Relaxed structures from a DFT study of these cases:
- the reaction N-H* + Hf(MeCp)2Me(OMe) → N-Hf(MeCp)2(OMe)* + CH4 (Hf(MeCp)2Me(OMe) = methoxo(methyl)bis(methylcyclopentadienyl)hafnium) on amorphous Si3N4 with 4.3 NH2 and 4.3 NH per nm²
- the reaction N-H* + Hf(MeCp)2Me(OMe) → N-Hf(MeCp)2Me* + MeOH (Hf(MeCp)2Me(OMe) = methoxo(methyl)bis(methylcyclopentadienyl)hafnium) on amorphous Si3N4 with 4.3 NH2 and 4.3 NH per nm²
- methoxo(methyl)bis(methylcyclopentadienyl)hafnium adsorbed on amorphous Si3N4 with 4.3 NH2 and 4.3 NH per nm²

They can include metastable forms and reference structures, such as a clean host or a free molecule. Learned potentials proposed many of the starting structures, and made any amorphous part.

A slab (H28N46Si31), relaxed in r2SCAN+rVV10 with the first 39 atoms held:
105
Lattice="10.7284 0 0 0.5929 10.8538 0 0 0 32.5" pbc="T T F"
H 2.188 4.547 6
H 5.754 2.33 6.18
H 10.494 4.26 6.169
H 3.997 7.335 6.398
H 6.981 8.052 6.418
H 3.483 2.948 6.589
H 6.258 10.457 6.727
H 5.228 4.858 6.786
Si 1.007 4.578 6.898
H 1.956 8.568 7.009
H 10.335 1.802 7.178
N 3.734 6.919 7.282
Si 5.192 1.868 7.478
N 3.711 2.662 7.536
N 8.811 6.255 7.483
H 2.967 10.382 7.474
N 5.474 0.144 7.553
H 8.732 0.884 7.606
H 11.187 8.916 7.608
N 0.959 6.191 7.706
Si 7.428 7.49 7.714
N 8.138 0.096 7.828
Si 4.791 5.75 7.882
Si 2.231 7.385 7.867
N 10.335 8.554 8.019
N 1.193 3.546 8.276
Si 10.277 6.88 8.401
N 3.258 10.443 8.433
Si 10.619 2.415 8.501
N 6.178 6.616 8.522
Si 6.696 0.455 8.708
N 6.376 2.136 8.84
Si 2.89 3.427 8.774
Si 9.291 9.658 8.783
Si 8.696 4.95 8.914
N 7.897 8.588 8.904
N 9.094 3.269 8.985
N 3.942 4.813 9.137
N 2.371 7.853 9.543
Si 2.261 0.795 9.615
N 0.538 1.137 9.561
Si 3.485 9.261 9.628
Si 7.496 3.029 9.838
N 9.803 5.959 9.787
N 7.274 4.74 9.892
N 3.076 2.261 9.997
N 4.979 8.625 9.999
Si 6.638 8.916 10.039
Si 6.423 6.199 10.215
N 7.101 10.53 10.344
N 9.644 10.518 10.316
Si 3.917 5.099 10.823
N 3.425 10.559 10.807
Si 10.524 0.267 10.897
Si 1.962 7.069 11.101
N 7.038 7.588 11.096
N 5.012 6.284 11.249
N 2.291 5.347 11.266
N 7.788 2.459 11.458
Si 10.041 5.742 11.45
Si 8.423 10.337 11.511
Si 3.652 2.448 11.621
N 4.631 3.793 11.596
Si 4.697 7.945 11.614
N 0.963 9.682 11.611
N 10.531 4.112 11.832
N 11.109 7.056 11.759
N 3.032 7.994 12.141
N 4.74 1.268 12.238
N 10.479 1.354 12.268
Si 9.435 2.774 12.274
Si 4.377 10.705 12.261
Si 1.47 4.262 12.397
Si 10.635 8.576 12.423
N 8.957 8.862 12.376
Si 6.448 1.774 12.542
H 5.08 4.027 12.475
N 8.73 6.024 12.515
Si 7.918 7.506 12.541
N 2.223 2.693 12.581
N 5.262 9.277 12.585
Si 2.143 9.367 12.839
N 7.384 0.389 12.898
Si 1.269 1.397 13.224
H 8.58 5.319 13.228
N 2.944 10.831 13.316
H 5.77 9.124 13.45
H 7.848 10.67 13.72
N 6.193 2.851 13.844
N 9.003 3.197 13.908
N 0.858 8.815 13.877
N 1.617 4.977 13.955
N 7.024 7.633 14.029
H 1.296 5.928 14.069
H 6.902 3.476 14.191
H 6.343 6.905 14.211
H 8.557 2.439 14.413
H 5.351 2.804 14.392
H 9.85 3.424 14.422
H 0.962 8.15 14.629
H 1.366 4.403 14.748
N 0.782 1.823 14.833
H 7.612 7.729 14.847
H 10.728 1.272 15.167
H 1.538 1.709 15.498

A slab (C13H44HfN46OSi31), relaxed in r2SCAN+rVV10 with the first 39 atoms held:
136
Lattice="10.7284 0 0 0.5929 10.8538 0 0 0 32.5" pbc="T T F"
H 2.188 4.547 6
H 5.754 2.33 6.18
H 10.494 4.26 6.169
H 3.997 7.335 6.398
H 6.981 8.052 6.418
H 3.483 2.948 6.589
H 6.258 10.457 6.727
H 5.228 4.858 6.786
Si 1.007 4.578 6.898
H 1.956 8.568 7.009
H 10.335 1.802 7.178
N 3.734 6.919 7.282
Si 5.192 1.868 7.478
N 3.711 2.662 7.536
N 8.811 6.255 7.483
H 2.967 10.382 7.474
N 5.474 0.144 7.553
H 8.732 0.884 7.606
H 11.187 8.916 7.608
N 0.959 6.191 7.706
Si 7.428 7.49 7.714
N 8.138 0.096 7.828
Si 4.791 5.75 7.882
Si 2.231 7.385 7.867
N 10.335 8.554 8.019
N 1.193 3.546 8.276
Si 10.277 6.88 8.401
N 3.258 10.443 8.433
Si 10.619 2.415 8.501
N 6.178 6.616 8.522
Si 6.696 0.455 8.708
N 6.376 2.136 8.84
Si 2.89 3.427 8.774
Si 9.291 9.658 8.783
Si 8.696 4.95 8.914
N 7.897 8.588 8.904
N 9.094 3.269 8.985
N 3.942 4.813 9.137
N 2.371 7.853 9.543
Si 2.257 0.795 9.613
N 0.534 1.136 9.558
Si 3.486 9.259 9.629
Si 7.497 3.028 9.839
N 9.806 5.956 9.785
N 7.274 4.739 9.893
N 3.069 2.262 10
N 4.981 8.632 10.011
Si 6.643 8.91 10.042
Si 6.427 6.201 10.217
N 7.092 10.529 10.344
N 9.63 10.524 10.323
Si 3.917 5.102 10.823
N 3.423 10.56 10.804
Si 10.516 0.267 10.891
Si 1.964 7.07 11.099
N 7.045 7.583 11.091
N 2.291 5.348 11.267
N 5.014 6.285 11.253
Si 10.039 5.744 11.449
N 7.789 2.459 11.463
Si 8.407 10.336 11.519
Si 3.647 2.453 11.624
N 4.628 3.795 11.596
Si 4.71 7.949 11.622
N 0.963 9.673 11.574
N 10.53 4.111 11.833
N 11.109 7.058 11.753
N 3.037 7.995 12.14
N 4.736 1.276 12.242
Si 4.38 10.71 12.249
N 10.479 1.35 12.269
Si 9.435 2.773 12.277
Si 1.465 4.267 12.398
Si 10.622 8.581 12.399
N 8.937 8.857 12.382
Si 6.445 1.78 12.543
H 5.087 4.019 12.474
N 8.743 6.028 12.518
N 2.221 2.701 12.592
Si 7.888 7.493 12.573
N 5.274 9.288 12.594
Si 2.139 9.374 12.811
N 7.367 0.39 12.915
Si 1.266 1.397 13.223
H 8.563 5.317 13.217
N 2.942 10.833 13.304
H 5.606 9.159 13.546
H 7.695 10.638 13.685
N 6.186 2.883 13.831
H 6.177 6.771 13.793
N 0.848 8.848 13.841
N 9.007 3.181 13.918
N 1.604 4.994 13.956
N 6.935 7.419 14.002
H 1.242 5.931 14.069
H 6.926 3.463 14.196
H 8.584 2.4 14.411
H 5.391 2.768 14.438
H 9.855 3.412 14.428
H 0.905 8.265 14.66
N 0.782 1.808 14.838
H 1.376 4.414 14.752
H 3.092 7.288 14.759
H 9.312 9.541 14.801
H 4.944 5.505 14.963
H 9.662 6.894 15.143
H 10.745 1.234 15.176
H 3.827 0.109 15.381
H 1.545 1.714 15.499
H 3.4 8.821 15.585
C 3.263 7.748 15.733
C 9.116 8.991 15.707
O 5.974 9.673 15.752
C 5.151 6.002 15.902
C 9.331 7.597 15.896
Hf 6.85 7.933 16.016
C 5.11 10.681 16.185
H 7.423 0.617 16.25
H 2.359 7.615 16.337
C 4.431 7.107 16.399
H 5.079 0.72 16.487
H 6.874 4.846 16.724
C 6.161 5.651 16.831
C 8.648 9.539 16.918
H 4.509 10.357 17.047
C 7.78 0.131 17.161
C 8.964 7.28 17.216
H 8.693 0.643 17.479
H 8.992 6.3 17.666
C 5.006 7.446 17.655
C 8.515 8.478 17.842
H 7.032 0.277 17.941
C 6.048 6.531 17.932
H 4.681 8.252 18.299
H 6.661 6.521 18.818
H 8.169 8.573 18.861

A slab (C13H44HfN46OSi31), relaxed in r2SCAN+rVV10 with the first 39 atoms held:
136
Lattice="10.7284 0 0 0.5929 10.8538 0 0 0 32.5" pbc="T T F"
H 2.188 4.547 6
H 5.754 2.33 6.18
H 10.494 4.26 6.169
H 3.997 7.335 6.398
H 6.981 8.052 6.418
H 3.483 2.948 6.589
H 6.258 10.457 6.727
H 5.228 4.858 6.786
Si 1.007 4.578 6.898
H 1.956 8.568 7.009
H 10.335 1.802 7.178
N 3.734 6.919 7.282
Si 5.192 1.868 7.478
N 3.711 2.662 7.536
N 8.811 6.255 7.483
H 2.967 10.382 7.474
N 5.474 0.144 7.553
H 8.732 0.884 7.606
H 11.187 8.916 7.608
N 0.959 6.191 7.706
Si 7.428 7.49 7.714
N 8.138 0.096 7.828
Si 4.791 5.75 7.882
Si 2.231 7.385 7.867
N 10.335 8.554 8.019
N 1.193 3.546 8.276
Si 10.277 6.88 8.401
N 3.258 10.443 8.433
Si 10.619 2.415 8.501
N 6.178 6.616 8.522
Si 6.696 0.455 8.708
N 6.376 2.136 8.84
Si 2.89 3.427 8.774
Si 9.291 9.658 8.783
Si 8.696 4.95 8.914
N 7.897 8.588 8.904
N 9.094 3.269 8.985
N 3.942 4.813 9.137
N 2.371 7.853 9.543
Si 2.251 0.794 9.613
N 0.528 1.131 9.56
Si 3.485 9.26 9.628
Si 7.499 3.028 9.836
N 9.809 5.954 9.785
N 7.274 4.738 9.891
N 3.064 2.261 9.999
N 4.98 8.633 10.009
Si 6.643 8.911 10.04
Si 6.427 6.2 10.214
N 7.095 10.528 10.347
N 9.631 10.505 10.332
Si 3.915 5.106 10.821
N 3.413 10.559 10.806
Si 10.514 0.26 10.899
Si 1.96 7.074 11.103
N 7.052 7.581 11.08
N 2.289 5.352 11.266
N 5.015 6.287 11.251
Si 10.042 5.741 11.448
N 7.797 2.452 11.454
Si 8.405 10.326 11.53
Si 3.646 2.455 11.62
N 4.624 3.798 11.59
Si 4.71 7.95 11.622
N 0.954 9.673 11.606
N 10.535 4.109 11.831
N 11.105 7.059 11.761
N 3.038 7.993 12.148
N 4.737 1.278 12.236
Si 4.378 10.712 12.246
N 10.482 1.349 12.272
Si 9.44 2.771 12.273
Si 1.469 4.268 12.401
Si 10.616 8.574 12.429
N 8.927 8.849 12.417
Si 6.448 1.781 12.53
H 5.096 4.02 12.46
N 8.741 6.017 12.512
N 2.223 2.699 12.592
Si 7.878 7.477 12.568
N 5.278 9.292 12.583
Si 2.14 9.368 12.827
N 7.367 0.392 12.919
Si 1.27 1.396 13.225
H 8.553 5.298 13.201
N 2.947 10.83 13.311
H 5.627 9.174 13.528
H 6.149 6.691 13.736
H 7.713 10.646 13.699
N 6.198 2.913 13.792
N 9.008 3.185 13.912
N 0.859 8.827 13.87
N 1.618 4.996 13.954
N 6.88 7.361 13.963
H 6.947 3.492 14.143
H 1.305 5.949 14.07
H 8.586 2.407 14.41
H 5.387 2.843 14.383
H 9.853 3.426 14.422
H 3.976 6.809 14.688
H 0.936 8.212 14.666
N 0.787 1.81 14.84
H 1.405 4.431 14.764
H 9.547 6.857 14.964
H 10.748 1.241 15.181
H 9.405 9.533 15.162
H 4.274 0.477 15.26
H 1.55 1.717 15.501
H 3.349 9.467 15.579
O 6.19 9.792 15.586
H 5.925 0.965 15.69
H 5.698 4.981 15.653
C 4.454 6.835 15.659
C 9.222 7.418 15.829
C 5.142 0.222 15.883
Hf 6.748 7.95 15.947
C 9.128 8.827 15.932
C 5.352 5.861 16.176
C 4.251 7.823 16.644
C 3.314 8.978 16.555
H 2.284 8.642 16.718
H 4.843 0.312 16.935
H 7.779 0.405 16.964
C 8.743 6.86 17.03
C 8.62 9.148 17.215
H 8.675 5.806 17.254
H 3.535 9.728 17.316
C 5.718 6.254 17.476
C 5.069 7.486 17.754
C 8.445 10.525 17.766
C 8.368 7.932 17.887
H 6.383 5.725 18.14
H 7.55 10.61 18.385
H 9.301 10.798 18.39
H 5.137 8.051 18.673
H 7.971 7.837 18.888

A slab (C14H48HfN46OSi31), relaxed in r2SCAN+rVV10 with the first 39 atoms held:
141
Lattice="10.7284 0 0 0.5929 10.8538 0 0 0 32.5" pbc="T T F"
H 2.188 4.547 6
H 5.754 2.33 6.18
H 10.494 4.26 6.169
H 3.997 7.335 6.398
H 6.981 8.052 6.418
H 3.483 2.948 6.589
H 6.258 10.457 6.727
H 5.228 4.858 6.786
Si 1.007 4.578 6.898
H 1.956 8.568 7.009
H 10.335 1.802 7.178
N 3.734 6.919 7.282
Si 5.192 1.868 7.478
N 3.711 2.662 7.536
N 8.811 6.255 7.483
H 2.967 10.382 7.474
N 5.474 0.144 7.553
H 8.732 0.884 7.606
H 11.187 8.916 7.608
N 0.959 6.191 7.706
Si 7.428 7.49 7.714
N 8.138 0.096 7.828
Si 4.791 5.75 7.882
Si 2.231 7.385 7.867
N 10.335 8.554 8.019
N 1.193 3.546 8.276
Si 10.277 6.88 8.401
N 3.258 10.443 8.433
Si 10.619 2.415 8.501
N 6.178 6.616 8.522
Si 6.696 0.455 8.708
N 6.376 2.136 8.84
Si 2.89 3.427 8.774
Si 9.291 9.658 8.783
Si 8.696 4.95 8.914
N 7.897 8.588 8.904
N 9.094 3.269 8.985
N 3.942 4.813 9.137
N 2.371 7.853 9.543
Si 2.266 0.796 9.616
N 0.544 1.139 9.557
Si 3.484 9.261 9.632
Si 7.498 3.028 9.84
N 9.792 5.971 9.783
N 7.278 4.742 9.9
N 3.084 2.261 9.997
N 4.979 8.627 9.997
Si 6.637 8.921 10.037
Si 6.421 6.2 10.216
N 7.104 10.532 10.345
N 9.649 10.529 10.31
Si 3.922 5.087 10.827
N 3.429 10.562 10.811
Si 10.533 0.269 10.894
Si 1.968 7.06 11.101
N 7.02 7.596 11.109
N 5.01 6.279 11.245
N 2.299 5.333 11.288
Si 10.03 5.749 11.438
N 7.793 2.453 11.458
Si 8.433 10.338 11.505
Si 3.656 2.446 11.625
N 4.642 3.786 11.603
Si 4.709 7.941 11.614
N 0.969 9.677 11.594
N 10.503 4.109 11.774
N 11.111 7.047 11.751
N 3.039 7.991 12.131
N 4.742 1.268 12.255
N 10.498 1.356 12.265
Si 9.443 2.758 12.268
Si 4.377 10.704 12.271
Si 1.42 4.23 12.361
Si 10.647 8.573 12.415
N 8.971 8.859 12.354
Si 6.46 1.767 12.547
H 5.108 4.01 12.479
N 8.748 6.044 12.535
Si 7.92 7.522 12.544
N 2.218 2.698 12.576
N 5.249 9.272 12.602
Si 2.142 9.357 12.825
N 7.391 0.378 12.896
H 8.473 5.296 13.159
Si 1.277 1.384 13.26
N 2.94 10.816 13.326
H 5.836 9.147 13.419
H 7.902 10.675 13.734
N 6.231 2.881 13.826
N 9.086 3.194 13.919
N 0.869 8.794 13.861
N 1.255 4.819 13.991
N 7.049 7.678 14.038
H 0.885 5.761 14.055
H 7.049 3.328 14.221
H 6.3 7.021 14.234
H 9.852 3.754 14.286
H 8.97 2.391 14.529
H 5.494 2.701 14.489
H 2.116 4.817 14.524
H 0.99 8.129 14.617
H 4.076 7.269 14.775
H 7.653 7.726 14.849
N 0.858 1.655 14.908
H 3.89 5.524 14.903
H 0.726 2.622 15.172
H 9.953 6.724 15.193
C 4.076 6.433 15.482
H 1.497 1.209 15.553
H 3.097 9.642 15.618
H 3.415 3.309 15.67
H 5.094 6.337 15.886
C 10.333 6.619 16.218
H 4.95 3.884 16.347
O 0.948 6.988 16.279
H 11.177 9.768 16.296
H 10.182 5.574 16.518
C 3.971 3.472 16.597
C 3.161 9.307 16.646
H 5.283 8.65 16.815
H 1.117 4.087 16.941
H 9.726 7.261 16.869
H 4.127 2.491 17.057
Hf 2.665 6.866 17.198
C 4.32 8.789 17.284
C 0.729 9.855 17.347
C 3.233 4.36 17.541
H 0.083 0.062 17.61
C 1.833 4.502 17.636
C 2.106 9.334 17.584
H 10.722 9.328 17.959
C 3.802 5.106 18.608
C 3.983 8.47 18.61
H 4.86 5.2 18.811
C 1.531 5.303 18.765
C 2.603 8.775 18.789
H 0.544 5.598 19.092
C 2.752 5.659 19.378
H 4.643 8.048 19.353
H 2.038 8.66 19.703
H 2.866 6.266 20.262

A slab (H28N46Si31), relaxed in r2SCAN+rVV10 with the first 39 atoms held:
105
Lattice="10.7284 0 0 0.5929 10.8538 0 0 0 32.5" pbc="T T F"
H 2.188 4.547 6
H 5.754 2.33 6.18
H 10.494 4.26 6.169
H 3.997 7.335 6.398
H 6.981 8.052 6.418
H 3.483 2.948 6.589
H 6.258 10.457 6.727
H 5.228 4.858 6.786
Si 1.007 4.578 6.898
H 1.956 8.568 7.009
H 10.335 1.802 7.178
N 3.734 6.919 7.282
Si 5.192 1.868 7.478
N 3.711 2.662 7.536
N 8.811 6.255 7.483
H 2.967 10.382 7.474
N 5.474 0.144 7.553
H 8.732 0.884 7.606
H 11.187 8.916 7.608
N 0.959 6.191 7.706
Si 7.428 7.49 7.714
N 8.138 0.096 7.828
Si 4.791 5.75 7.882
Si 2.231 7.385 7.867
N 10.335 8.554 8.019
N 1.193 3.546 8.276
Si 10.277 6.88 8.401
N 3.258 10.443 8.433
Si 10.619 2.415 8.501
N 6.178 6.616 8.522
Si 6.696 0.455 8.708
N 6.376 2.136 8.84
Si 2.89 3.427 8.774
Si 9.291 9.658 8.783
Si 8.696 4.95 8.914
N 7.897 8.588 8.904
N 9.094 3.269 8.985
N 3.942 4.813 9.137
N 2.371 7.853 9.543
Si 2.262 0.796 9.616
N 0.541 1.135 9.557
Si 3.484 9.262 9.63
Si 7.498 3.028 9.839
N 9.795 5.969 9.782
N 7.277 4.741 9.897
N 3.08 2.261 9.997
N 4.979 8.627 9.997
Si 6.638 8.919 10.038
Si 6.422 6.199 10.214
N 7.104 10.531 10.345
N 9.649 10.519 10.316
Si 3.922 5.09 10.826
N 3.425 10.561 10.811
Si 10.532 0.266 10.9
Si 1.965 7.063 11.103
N 7.03 7.591 11.1
N 5.011 6.282 11.247
N 2.298 5.337 11.283
Si 10.029 5.747 11.438
N 7.794 2.456 11.458
Si 8.428 10.336 11.509
Si 3.653 2.448 11.625
N 4.638 3.788 11.601
Si 4.703 7.944 11.612
N 0.964 9.676 11.613
N 10.509 4.113 11.787
N 11.108 7.047 11.755
N 3.036 7.986 12.143
N 4.739 1.269 12.251
N 10.499 1.358 12.264
Si 9.446 2.758 12.271
Si 4.374 10.705 12.27
Si 1.427 4.236 12.366
Si 10.637 8.57 12.423
N 8.96 8.858 12.372
Si 6.457 1.771 12.544
H 5.112 4.003 12.474
N 8.738 6.034 12.523
Si 7.915 7.513 12.542
N 2.217 2.701 12.576
N 5.259 9.277 12.588
Si 2.141 9.356 12.841
N 7.388 0.384 12.897
H 8.503 5.302 13.182
Si 1.278 1.388 13.266
N 2.94 10.816 13.327
H 5.771 9.122 13.449
H 7.898 10.684 13.736
N 6.229 2.894 13.821
N 9.087 3.187 13.922
N 0.861 8.789 13.873
N 1.3 4.844 13.996
N 7.022 7.629 14.031
H 0.958 5.797 14.053
H 7.064 3.317 14.211
H 6.37 6.878 14.224
H 9.846 3.751 14.295
H 8.981 2.381 14.53
H 5.519 2.684 14.506
H 2.161 4.784 14.527
H 0.966 8.121 14.622
H 7.61 7.754 14.846
N 0.855 1.655 14.908
H 0.746 2.611 15.215
H 1.433 1.141 15.556
